Relaxed surfaces of Pd16Se7 (I-43m)

Miller indices refer to the conventional cell with roughly a = 9.3 Å. A slab's termination, or an adsorbate's site, needn't be the most stable one. Unless it was free, the lattice is the bulk crystal's, which may come from another functional.

A (110) slab with C added as an adsorbate (1 C, 32 Pd and 14 Se atoms), relaxed in r2SCAN with the first 30 atoms held:
47
Lattice="8.0161 0 0 -2.672 7.5576 0 0 0 25.7455" pbc="T T F"
Se 3.378 1.464 5.747
Se 0.254 3.673 5.747
Se 5.193 7.344 5.853
Pd 5.615 0.58 6.085
Pd -1.325 5.487 6.085
Pd 4.617 3.507 6.257
Pd 1.767 5.522 6.257
Pd 1.971 2.787 7.458
Pd 6.878 2.784 7.514
Pd 0.332 7.412 7.514
Se 3.424 4.843 7.851
Pd 0.348 0.493 8.107
Pd 5.723 5.282 8.608
Pd 3.073 7.156 8.608
Se 5.344 1.889 9.163
Se 0 5.668 9.163
Pd 3.076 1.536 9.774
Pd 0.423 3.412 9.774
Pd 3.095 4.377 10.176
Se 0.8 1.131 10.477
Pd 5.767 3.547 10.81
Pd 1.422 6.62 10.81
Pd 4.678 6.616 10.803
Pd 1.998 0 12.435
Se 5.617 0 12.435
Pd -0.666 1.884 12.435
Pd 4.094 1.876 12.435
Se 2.672 3.779 12.435
Pd 0.404 4.485 12.435
Se -1.872 5.296 12.435
Pd 5.685 3.479 14.013
Pd 1.393 6.542 13.961
Pd 4.864 6.755 14.164
Se 0.993 1.809 14.288
Pd 3.123 4.469 14.748
Pd 3.403 1.562 14.968
Pd 0.211 4.066 15.109
C -1.978 6.697 15.721
Pd -0.135 6.607 16.175
Pd -0.058 0.798 16.344
Pd 2.711 7.025 16.303
Pd 5.66 2.192 16.434
Pd 5.647 4.965 16.39
Pd 1.867 2.731 16.929
Se 3.259 4.818 17.156
Se 3.709 1.015 17.357
Se -0.511 3.47 17.42

A (110) slab with C added as an adsorbate (1 C, 32 Pd and 14 Se atoms), relaxed in r2SCAN with the first 30 atoms held:
47
Lattice="8.0161 0 0 -2.672 7.5576 0 0 0 25.7455" pbc="T T F"
Se 3.378 1.464 5.747
Se 0.254 3.673 5.747
Se 5.193 7.344 5.853
Pd 5.615 0.58 6.085
Pd -1.325 5.487 6.085
Pd 4.617 3.507 6.257
Pd 1.767 5.522 6.257
Pd 1.971 2.787 7.458
Pd 6.878 2.784 7.514
Pd 0.332 7.412 7.514
Se 3.424 4.843 7.851
Pd 0.348 0.493 8.107
Pd 5.723 5.282 8.608
Pd 3.073 7.156 8.608
Se 5.344 1.889 9.163
Se 0 5.668 9.163
Pd 3.076 1.536 9.774
Pd 0.423 3.412 9.774
Pd 3.095 4.377 10.176
Se 0.8 1.131 10.477
Pd 5.767 3.547 10.81
Pd 1.422 6.62 10.81
Pd 4.678 6.616 10.803
Pd 1.998 0 12.435
Se 5.617 0 12.435
Pd -0.666 1.884 12.435
Pd 4.094 1.876 12.435
Se 2.672 3.779 12.435
Pd 0.404 4.485 12.435
Se -1.872 5.296 12.435
Pd 5.674 3.533 14.011
Pd 1.398 6.588 13.997
Pd 4.78 6.866 14.05
Se 1.082 1.402 14.324
Pd 3.15 4.553 14.68
Pd 3.578 1.709 15.017
Pd 0.265 3.837 15.048
Pd 5.666 5.307 16.184
Pd 2.86 7.274 16.228
Pd 0.014 6.9 16.312
Pd 0.18 0.683 16.391
Pd 6.02 2.464 16.512
C -0.441 5.032 16.464
Pd 1.963 2.811 16.962
Se 3.348 5.051 17.028
Se 3.995 1.292 17.38
Se -0.206 3.657 17.765

A (110) slab with C added as an adsorbate (1 C, 32 Pd and 14 Se atoms), relaxed in r2SCAN with the first 30 atoms held:
47
Lattice="8.0161 0 0 -2.672 7.5576 0 0 0 25.7455" pbc="T T F"
Se 4.118 1.362 6.011
Se -0.088 4.337 6.011
Pd 2.101 2.972 6.227
Se 3.584 5.069 6.281
Pd 0.405 0.573 6.647
Pd 6.213 2.483 6.744
Pd 0.27 6.686 6.744
Pd 5.868 5.31 7.006
Pd 3.05 7.303 7.006
Pd 3.174 1.476 8.278
Pd 0.334 3.485 8.278
Pd 3.138 4.438 8.557
Se 0.8 1.131 8.852
Pd 5.767 3.547 9.186
Pd 1.422 6.62 9.186
Pd 4.678 6.616 9.179
Pd 1.998 0 10.81
Se 5.617 0 10.81
Pd -0.666 1.884 10.81
Pd 4.094 1.876 10.81
Se 2.672 3.779 10.81
Pd 0.404 4.485 10.81
Se -1.872 5.296 10.81
Pd 5.767 3.547 12.435
Pd 1.422 6.62 12.435
Pd 4.678 6.616 12.442
Se 0.8 1.131 12.769
Pd 3.095 4.377 13.07
Pd 3.076 1.536 13.471
Pd 0.423 3.412 13.471
Se 5.337 1.953 14.13
Se -0.11 5.732 14.09
Pd 5.63 5.117 14.612
Pd 3.095 7.191 14.664
Pd 0.416 0.277 15.111
Se 3.08 4.88 15.504
Pd 0.519 7.455 15.725
Pd 7.049 2.615 15.839
Pd 2.047 2.531 16.025
Pd 0.679 4.864 16.326
C 0.469 1.553 16.612
Pd 4.545 3.407 16.936
Pd 4.802 6.16 17.065
Pd 5.681 0.707 17.28
Se -1.433 4.579 17.585
Se 3.414 1.32 17.689
Se -0.073 0.668 18.191

A (110) slab (32 Pd and 14 Se atoms), relaxed in r2SCAN with the first 30 atoms held:
46
Lattice="8.0161 0 0 -2.672 7.5576 0 0 0 25.7455" pbc="T T F"
Se 3.378 1.464 5.747
Se 0.254 3.673 5.747
Se 5.193 7.344 5.853
Pd 5.615 0.58 6.085
Pd -1.325 5.487 6.085
Pd 4.617 3.507 6.257
Pd 1.767 5.522 6.257
Pd 1.971 2.787 7.458
Pd 6.878 2.784 7.514
Pd 0.332 7.412 7.514
Se 3.424 4.843 7.851
Pd 0.348 0.493 8.107
Pd 5.723 5.282 8.608
Pd 3.073 7.156 8.608
Se 5.344 1.889 9.163
Se 0 5.668 9.163
Pd 3.076 1.536 9.774
Pd 0.423 3.412 9.774
Pd 3.095 4.377 10.176
Se 0.8 1.131 10.477
Pd 5.767 3.547 10.81
Pd 1.422 6.62 10.81
Pd 4.678 6.616 10.803
Pd 1.998 0 12.435
Se 5.617 0 12.435
Pd -0.666 1.884 12.435
Pd 4.094 1.876 12.435
Se 2.672 3.779 12.435
Pd 0.404 4.485 12.435
Se -1.872 5.296 12.435
Pd 5.725 3.558 14.056
Pd 1.444 6.587 14.057
Pd 4.86 6.874 14.078
Se 1.003 1.418 14.271
Pd 3.242 4.589 14.634
Pd 3.372 1.585 14.989
Pd 0.367 3.707 14.989
Pd 5.996 5.425 16.166
Pd 3.115 7.462 16.166
Pd 0.522 0.741 16.443
Pd 6.303 2.607 16.521
Pd 0.356 6.814 16.522
Se 3.704 5.241 16.891
Pd 2.207 3.123 16.954
Se 4.209 1.485 17.277
Se -0.004 4.465 17.277

A (110) slab (32 Pd and 14 Se atoms), relaxed in HSE06+D4 with the first 30 atoms held:
46
Lattice="8.0161 0 0 -2.672 7.5576 0 0 0 25.7455" pbc="T T F"
Se 3.378 1.464 5.747
Se 0.254 3.673 5.747
Se 5.193 7.344 5.853
Pd 5.615 0.58 6.085
Pd -1.325 5.487 6.085
Pd 4.617 3.507 6.257
Pd 1.767 5.522 6.257
Pd 1.971 2.787 7.458
Pd 6.878 2.784 7.514
Pd 0.332 7.412 7.514
Se 3.424 4.843 7.851
Pd 0.348 0.493 8.107
Pd 5.723 5.282 8.608
Pd 3.073 7.156 8.608
Se 5.344 1.889 9.163
Se 0 5.668 9.163
Pd 3.076 1.536 9.774
Pd 0.423 3.412 9.774
Pd 3.095 4.377 10.176
Se 0.8 1.131 10.477
Pd 5.767 3.547 10.81
Pd 1.422 6.62 10.81
Pd 4.678 6.616 10.803
Pd 1.998 0 12.435
Se 5.617 0 12.435
Pd -0.666 1.884 12.435
Pd 4.094 1.876 12.435
Se 2.672 3.779 12.435
Pd 0.404 4.485 12.435
Se -1.872 5.296 12.435
Pd 5.772 3.604 14.043
Pd 1.474 6.643 14.043
Pd 4.897 6.925 14.003
Se 0.997 1.409 14.175
Pd 3.301 4.669 14.519
Pd 3.252 1.656 14.94
Pd 0.477 3.618 14.94
Pd 5.883 0.16 16.007
Pd -1.81 5.6 16.007
Pd 0.633 0.895 16.383
Pd 6.394 2.824 16.547
Pd 0.531 6.969 16.547
Se 3.907 5.525 16.622
Pd 2.398 3.391 16.956
Se 4.302 1.71 17.134
Se 0.179 4.626 17.134

A (110) slab with C added as an adsorbate (1 C, 32 Pd and 14 Se atoms), relaxed in HSE06+D4 with the first 30 atoms held:
47
Lattice="8.0161 0 0 -2.672 7.5576 0 0 0 25.7455" pbc="T T F"
Se 3.378 1.464 5.747
Se 0.254 3.673 5.747
Se 5.193 7.344 5.853
Pd 5.615 0.58 6.085
Pd -1.325 5.487 6.085
Pd 4.617 3.507 6.257
Pd 1.767 5.522 6.257
Pd 1.971 2.787 7.458
Pd 6.878 2.784 7.514
Pd 0.332 7.412 7.514
Se 3.424 4.843 7.851
Pd 0.348 0.493 8.107
Pd 5.723 5.282 8.608
Pd 3.073 7.156 8.608
Se 5.344 1.889 9.163
Se 0 5.668 9.163
Pd 3.076 1.536 9.774
Pd 0.423 3.412 9.774
Pd 3.095 4.377 10.176
Se 0.8 1.131 10.477
Pd 5.767 3.547 10.81
Pd 1.422 6.62 10.81
Pd 4.678 6.616 10.803
Pd 1.998 0 12.435
Se 5.617 0 12.435
Pd -0.666 1.884 12.435
Pd 4.094 1.876 12.435
Se 2.672 3.779 12.435
Pd 0.404 4.485 12.435
Se -1.872 5.296 12.435
Pd 5.664 3.566 13.966
Pd 1.42 6.601 13.957
Pd 4.807 6.889 13.989
Se 1.109 1.409 14.269
Pd 3.147 4.576 14.609
Pd 3.502 1.718 14.965
Pd 0.26 3.763 15.003
Pd 5.707 5.352 16.123
Pd 2.893 7.356 16.149
Pd 0.245 0.736 16.328
C -0.406 5.073 16.312
Pd 0.043 6.929 16.253
Pd 6.016 2.522 16.468
Se 3.365 5.147 16.895
Pd 2.001 2.864 16.95
Se 4.031 1.355 17.279
Se -0.197 3.736 17.622
